Relaxed structures: Ti(0001) on LaScO3(010) (orthorhombic perovskite structure)

The metal film is strained to fit the substrate, and the learned potential PET-MAD placed it. DFT then relaxed the substrate's upper half and the film's two nearest planes, with the rest of the film rigid.

The substrate's slab alone (24 La, 72 O and 24 Sc atoms), relaxed in r2SCAN+rVV10:
120
Lattice="5.6646 5.7757 0 -11.3291 5.7757 0 0 0 35.8065" pbc="T T F"
Sc -2.924 2.979 5.5
Sc 2.74 2.979 5.5
Sc -2.924 8.755 5.5
O 1.393 1.767 5.837
O -4.271 7.543 5.837
O 1.393 7.543 5.837
O -3.883 4.508 5.894
O 1.782 4.508 5.894
O -3.883 10.283 5.894
O -2.118 2.675 7.278
O -7.783 8.45 7.278
O -2.118 8.45 7.278
La -5.485 3.242 7.424
La 0.179 3.242 7.424
La -8.633 6.034 7.429
La -2.969 6.034 7.429
La 2.696 6.034 7.429
La -5.485 9.017 7.424
O -6.37 5.476 7.501
O -0.705 5.476 7.501
O 4.959 5.476 7.501
O 1.191 1.709 8.992
O -4.006 4.567 9.017
O 1.659 4.567 9.017
O -4.473 7.485 8.992
O 1.191 7.485 8.992
O -4.006 10.343 9.017
Sc -5.719 5.791 9.402
Sc -0.055 5.791 9.402
Sc 5.61 5.791 9.402
Sc -2.798 2.889 9.463
Sc -8.463 8.665 9.463
Sc -2.798 8.665 9.463
O -1.674 1.208 9.883
O -6.839 4.072 9.923
O -1.174 4.072 9.923
O -7.339 6.984 9.883
O -1.674 6.984 9.883
O -6.839 9.847 9.923
O -3.376 3.058 11.447
O 2.289 3.058 11.447
O -3.375 8.834 11.447
La -0.055 2.636 11.471
La -8.449 5.53 11.47
La -2.785 5.53 11.47
La 2.88 5.53 11.47
O -10.779 5.961 11.461
O -5.114 5.961 11.461
O 0.55 5.961 11.461
La -5.719 8.411 11.471
La -0.055 8.411 11.471
O -1.675 1.18 13.063
O -6.822 4.068 13.063
O -1.158 4.068 13.063
O -7.339 6.956 13.063
O -1.675 6.956 13.063
O -6.822 9.844 13.063
Sc 0 0 13.481
Sc -2.832 2.888 13.481
Sc 2.832 2.888 13.481
Sc -5.665 5.776 13.481
Sc 0 5.776 13.481
Sc -2.832 8.664 13.481
O 1.157 1.709 13.904
O -3.994 4.595 13.877
O 1.676 4.596 13.877
O -4.511 7.487 13.89
O 1.157 7.483 13.899
O -3.989 10.374 13.886
O -2.287 2.712 15.495
La -5.616 3.145 15.493
La 0.05 3.124 15.499
O -6.201 5.607 15.518
O -0.555 5.588 15.504
O 5.122 5.606 15.518
La -8.542 6.024 15.497
La -2.9 6.024 15.482
La 2.77 6.032 15.474
O -7.949 8.479 15.507
O -2.273 8.478 15.489
La -5.612 8.904 15.488
O 1.657 4.588 17.037
O 1.155 1.694 17.14
O -4.001 4.602 17.051
O 1.166 7.438 17.067
O -4.503 7.451 17.051
O -4.001 10.375 17.051
Sc -2.896 2.884 17.547
Sc -5.638 5.787 17.521
Sc 0.007 5.776 17.476
Sc -2.873 8.633 17.538
Sc -5.641 11.538 17.498
Sc -8.507 8.645 17.565
O -1.632 1.203 17.928
O -6.815 4.078 17.93
O -1.166 4.076 17.946
O -7.326 6.931 17.954
O -1.664 6.926 17.961
O -6.82 9.87 17.972
La 2.914 5.516 19.425
O -3.468 8.927 19.429
La -0.055 2.637 19.47
O -3.55 3.146 19.46
O 2.167 3.225 19.482
La -8.378 5.402 19.529
La -2.66 5.39 19.557
O 0.634 5.961 19.63
La -5.737 8.437 19.612
La -0.18 8.395 19.559
O -10.729 5.984 19.732
O -4.94 6.025 19.716
O -0.96 4.038 21.086
O -6.703 4.149 21.07
O -7.224 6.853 21.058
O -1.448 6.802 21.156
O 3.875 6.42 21.282
Sc -0.061 5.62 21.455
Sc -5.831 5.731 21.473
O -5.952 9.59 21.564
Sc -5.775 11.415 21.578

The strained film alone (52 Ti atoms), relaxed in r2SCAN+rVV10:
52
Lattice="5.6646 5.7757 0 -11.3291 5.7757 0 0 0 35.8065" pbc="T T F"
Ti -1.76 1.206 23.401
Ti 1.29 1.632 23.426
Ti -3.504 3.425 23.411
Ti -0.465 3.855 23.424
Ti 2.592 4.307 23.414
Ti -8.323 5.18 23.42
Ti -5.24 5.636 23.44
Ti -2.165 6.096 23.383
Ti 0.845 6.539 23.433
Ti -7.023 7.833 23.416
Ti -0.874 8.758 23.405
Ti -5.696 10.518 23.423
Ti -3.962 8.285 23.452
Ti -0.121 0.765 25.541
Ti -4.884 2.561 25.55
Ti -1.851 2.975 25.543
Ti 1.213 3.432 25.543
Ti -6.649 4.743 25.541
Ti -3.546 5.234 25.532
Ti 2.526 6.102 25.542
Ti -2.257 7.867 25.534
Ti -7.076 9.635 25.549
Ti -0.538 5.646 25.55
Ti -8.382 6.972 25.551
Ti -5.359 7.414 25.562
Ti -4.035 10.093 25.558
Ti -1.829 1.107 27.924
Ti 1.221 1.551 27.924
Ti -3.572 3.328 27.924
Ti -0.522 3.772 27.924
Ti 2.528 4.217 27.924
Ti -8.365 5.105 27.924
Ti -5.315 5.549 27.924
Ti -2.265 5.994 27.924
Ti 0.785 6.438 27.924
Ti -7.058 7.771 27.924
Ti -4.008 8.215 27.924
Ti -0.958 8.659 27.924
Ti -5.751 10.437 27.924
Ti -0.231 0.514 30.237
Ti -1.974 2.736 30.237
Ti 1.076 3.18 30.237
Ti -6.767 4.513 30.237
Ti -3.717 4.957 30.237
Ti -0.667 5.401 30.237
Ti 2.383 5.846 30.237
Ti -8.51 6.734 30.237
Ti -5.46 7.178 30.237
Ti -2.41 7.623 30.237
Ti 0.64 8.067 30.237
Ti -7.203 9.4 30.237
Ti -4.153 9.844 30.237

The substrate's slab alone (24 La, 72 O and 24 Sc atoms), relaxed in r2SCAN+rVV10:
120
Lattice="5.6646 5.7757 0 -11.3291 5.7757 0 0 0 35.8065" pbc="T T F"
Sc -2.924 2.979 5.5
Sc 2.74 2.979 5.5
Sc -2.924 8.755 5.5
O 1.393 1.767 5.837
O -4.271 7.543 5.837
O 1.393 7.543 5.837
O -3.883 4.508 5.894
O 1.782 4.508 5.894
O -3.883 10.283 5.894
O -2.118 2.675 7.278
O -7.783 8.45 7.278
O -2.118 8.45 7.278
La -5.485 3.242 7.424
La 0.179 3.242 7.424
La -8.633 6.034 7.429
La -2.969 6.034 7.429
La 2.696 6.034 7.429
La -5.485 9.017 7.424
O -6.37 5.476 7.501
O -0.705 5.476 7.501
O 4.959 5.476 7.501
O 1.191 1.709 8.992
O -4.006 4.567 9.017
O 1.659 4.567 9.017
O -4.473 7.485 8.992
O 1.191 7.485 8.992
O -4.006 10.343 9.017
Sc -5.719 5.791 9.402
Sc -0.055 5.791 9.402
Sc 5.61 5.791 9.402
Sc -2.798 2.889 9.463
Sc -8.463 8.665 9.463
Sc -2.798 8.665 9.463
O -1.674 1.208 9.883
O -6.839 4.072 9.923
O -1.174 4.072 9.923
O -7.339 6.984 9.883
O -1.674 6.984 9.883
O -6.839 9.847 9.923
O -3.376 3.058 11.447
O 2.289 3.058 11.447
O -3.375 8.834 11.447
La -0.055 2.636 11.471
La -8.449 5.53 11.47
La -2.785 5.53 11.47
La 2.88 5.53 11.47
O -10.779 5.961 11.461
O -5.114 5.961 11.461
O 0.55 5.961 11.461
La -5.719 8.411 11.471
La -0.055 8.411 11.471
O -1.675 1.18 13.063
O -6.822 4.068 13.063
O -1.158 4.068 13.063
O -7.339 6.956 13.063
O -1.675 6.956 13.063
O -6.822 9.844 13.063
Sc 0 0 13.481
Sc -2.832 2.888 13.481
Sc 2.832 2.888 13.481
Sc -5.665 5.776 13.481
Sc 0 5.776 13.481
Sc -2.832 8.664 13.481
O 1.153 1.713 13.89
O -3.986 4.601 13.873
O 1.678 4.601 13.873
O -4.512 7.488 13.89
O 1.153 7.489 13.89
O -3.986 10.376 13.873
O -2.284 2.701 15.498
La -5.62 3.132 15.486
La 0.045 3.132 15.486
O -6.207 5.603 15.512
O -0.543 5.603 15.512
O 5.122 5.603 15.512
La -8.552 6.025 15.483
La -2.887 6.025 15.483
La 2.777 6.025 15.483
O -7.949 8.477 15.498
O -2.284 8.477 15.498
La -5.62 8.907 15.486
O -4.008 4.589 17.029
O 1.657 4.589 17.029
O -4.008 10.365 17.029
O 1.157 1.677 17.072
O -4.507 7.453 17.072
O 1.157 7.453 17.072
Sc -11.295 5.772 17.495
Sc -5.63 5.772 17.495
Sc 0.034 5.772 17.495
Sc -2.889 2.871 17.555
Sc 2.776 2.871 17.555
Sc -2.889 8.647 17.555
O -6.84 4.096 17.941
O -1.175 4.096 17.941
O -6.84 9.871 17.941
O -1.641 1.177 17.966
O -7.306 6.953 17.966
O -1.641 6.953 17.966
La -0.139 2.628 19.528
O -3.539 3.187 19.455
O 2.125 3.187 19.455
La -8.317 5.421 19.533
La -2.653 5.421 19.533
La 3.012 5.421 19.533
La -5.803 8.404 19.528
La -0.139 8.404 19.528
O -3.54 8.962 19.455
O -10.615 5.987 19.678
O -4.951 5.987 19.678
O 0.714 5.987 19.678
O -1.438 1.119 21.12
O -6.716 4.155 21.062
O -1.052 4.155 21.062
O -7.102 6.895 21.12
O -1.438 6.895 21.12
O -6.716 9.931 21.062
Sc -5.756 5.683 21.456
Sc -0.091 5.683 21.456
Sc 5.573 5.683 21.456

The strained film alone (52 Ti atoms), relaxed in r2SCAN+rVV10:
52
Lattice="5.6646 5.7757 0 -11.3291 5.7757 0 0 0 35.8065" pbc="T T F"
Ti -2.125 1.622 23.87
Ti 0.925 2.067 23.87
Ti -3.868 3.844 23.87
Ti -0.818 4.288 23.87
Ti 2.232 4.732 23.87
Ti -8.661 5.621 23.87
Ti -5.611 6.065 23.87
Ti -2.561 6.51 23.87
Ti 0.489 6.954 23.87
Ti -7.354 8.287 23.87
Ti -4.304 8.731 23.87
Ti -1.254 9.175 23.87
Ti -6.047 10.952 23.87
Ti -0.45 1.19 25.996
Ti -5.243 2.967 25.996
Ti -2.193 3.411 25.996
Ti 0.857 3.855 25.996
Ti 3.907 4.3 25.996
Ti -6.986 5.188 25.996
Ti -3.936 5.632 25.996
Ti -0.886 6.077 25.996
Ti 2.164 6.521 25.996
Ti -8.729 7.41 25.996
Ti -5.679 7.854 25.996
Ti -2.629 8.298 25.996
Ti -4.372 10.52 25.996
Ti -2.208 1.535 28.369
Ti 0.842 1.979 28.369
Ti -3.951 3.756 28.369
Ti -0.901 4.2 28.369
Ti 2.149 4.645 28.369
Ti -8.744 5.533 28.369
Ti -5.694 5.978 28.369
Ti -2.644 6.422 28.369
Ti 0.406 6.866 28.369
Ti -7.437 8.199 28.369
Ti -4.387 8.643 28.369
Ti -1.337 9.088 28.369
Ti -6.13 10.865 28.369
Ti -0.61 0.942 30.682
Ti -2.353 3.164 30.682
Ti 0.697 3.608 30.682
Ti 3.747 4.052 30.682
Ti -7.146 4.941 30.682
Ti -4.096 5.385 30.682
Ti -1.046 5.83 30.682
Ti 2.004 6.274 30.682
Ti -8.889 7.162 30.682
Ti -5.839 7.607 30.682
Ti -2.789 8.051 30.682
Ti 0.261 8.495 30.682
Ti -4.532 10.272 30.682
